Relaxed structures: CaFI on HfSeS

In the stack, the two sheets are strained by up to about 3% to share a cell.

The stack (Ca24F24Hf16I24S16Se16), relaxed in r2SCAN+rVV10:
120
Lattice="12.693 0 0 5.7206 14.9564 0 0 0 26.4339" pbc="T T F"
Se 4.224 0.012 7.007
Se 10.572 0.014 7.005
Se 0.973 1.882 7.007
Se 7.319 1.883 7.005
Se 4.067 3.752 7.005
Se 10.414 3.751 7.005
Se 7.162 5.621 7.005
Se 13.51 5.622 7.006
Se 3.911 7.492 7.005
Se 10.259 7.492 7.005
Se 7.008 9.36 7.005
Se 13.353 9.36 7.007
Se 10.102 11.23 7.007
Se 16.448 11.229 7.004
Se 6.851 13.1 7.006
Se 13.196 13.099 7.006
Hf 6.345 0.004 8.608
Hf 12.69 0.003 8.608
Hf 3.093 1.874 8.609
Hf 9.44 1.874 8.607
Hf 6.189 3.743 8.607
Hf 12.534 3.742 8.609
Hf 2.937 5.612 8.608
Hf 9.283 5.611 8.608
Hf 6.032 7.482 8.607
Hf 12.378 7.481 8.608
Hf 9.126 9.35 8.608
Hf 15.475 9.352 8.608
Hf 5.875 11.22 8.607
Hf 12.222 11.221 8.608
Hf 8.97 13.09 8.608
Hf 15.317 13.09 8.606
S 5.218 1.856 9.98
S 11.564 1.851 9.992
S 1.968 3.724 9.988
S 8.312 3.724 9.986
S 5.061 5.594 9.986
S 11.41 5.587 9.985
S 8.16 7.456 9.978
S 14.502 7.463 9.99
S 4.912 9.33 9.98
S 11.253 9.331 9.993
S 7.998 11.197 9.985
S 14.35 11.201 9.988
S 11.096 13.071 9.997
S 17.438 13.069 9.974
S 7.845 14.939 9.996
S 14.19 14.944 9.971
I 4.777 0.788 13.597
I 1.025 2.039 13.59
I 9.966 3.286 13.591
I 6.212 4.53 13.592
I 2.456 5.777 13.592
I 11.393 7.029 13.594
I 7.636 8.277 13.6
I 3.88 9.519 13.6
I 12.822 10.763 13.594
I 9.073 12.013 13.596
I 5.321 13.258 13.606
I 14.255 14.499 13.607
Ca 11.127 0.793 15.255
Ca 7.371 2.04 15.255
Ca 3.617 3.286 15.254
Ca 12.556 4.532 15.254
Ca 8.802 5.779 15.254
Ca 5.047 7.025 15.255
Ca 13.986 8.272 15.254
Ca 10.232 9.519 15.254
Ca 6.478 10.765 15.255
Ca 15.416 12.01 15.255
Ca 11.661 13.257 15.254
Ca 7.908 14.503 15.254
F 0.31 0.17 16.518
F 6.657 0.17 16.516
F 2.902 1.417 16.516
F 9.249 1.417 16.518
F 5.494 2.663 16.518
F 11.84 2.663 16.516
F 1.74 3.909 16.518
F 8.087 3.909 16.516
F 4.333 5.156 16.516
F 10.679 5.156 16.518
F 6.924 6.402 16.518
F 13.271 6.402 16.516
F 3.171 7.648 16.518
F 9.517 7.648 16.516
F 5.762 8.895 16.516
F 12.109 8.895 16.519
F 8.354 10.142 16.518
F 14.7 10.141 16.516
F 4.601 11.387 16.518
F 10.947 11.387 16.517
F 7.193 12.634 16.517
F 13.539 12.634 16.519
F 9.784 13.881 16.519
F 16.131 13.88 16.516
Ca 4.779 0.793 17.782
Ca 1.025 2.04 17.782
Ca 9.964 3.286 17.782
Ca 6.21 4.532 17.783
Ca 2.455 5.779 17.782
Ca 11.394 7.026 17.782
Ca 7.64 8.272 17.782
Ca 3.885 9.518 17.782
Ca 12.824 10.764 17.782
Ca 9.07 12.01 17.782
Ca 5.315 13.257 17.782
Ca 14.254 14.503 17.782
I 11.126 0.793 19.438
I 7.372 2.039 19.439
I 3.617 3.286 19.438
I 12.556 4.532 19.438
I 8.802 5.778 19.439
I 5.047 7.025 19.439
I 13.986 8.271 19.438
I 10.232 9.517 19.439
I 6.478 10.764 19.439
I 15.416 12.011 19.438
I 11.662 13.257 19.439
I 7.908 14.503 19.439
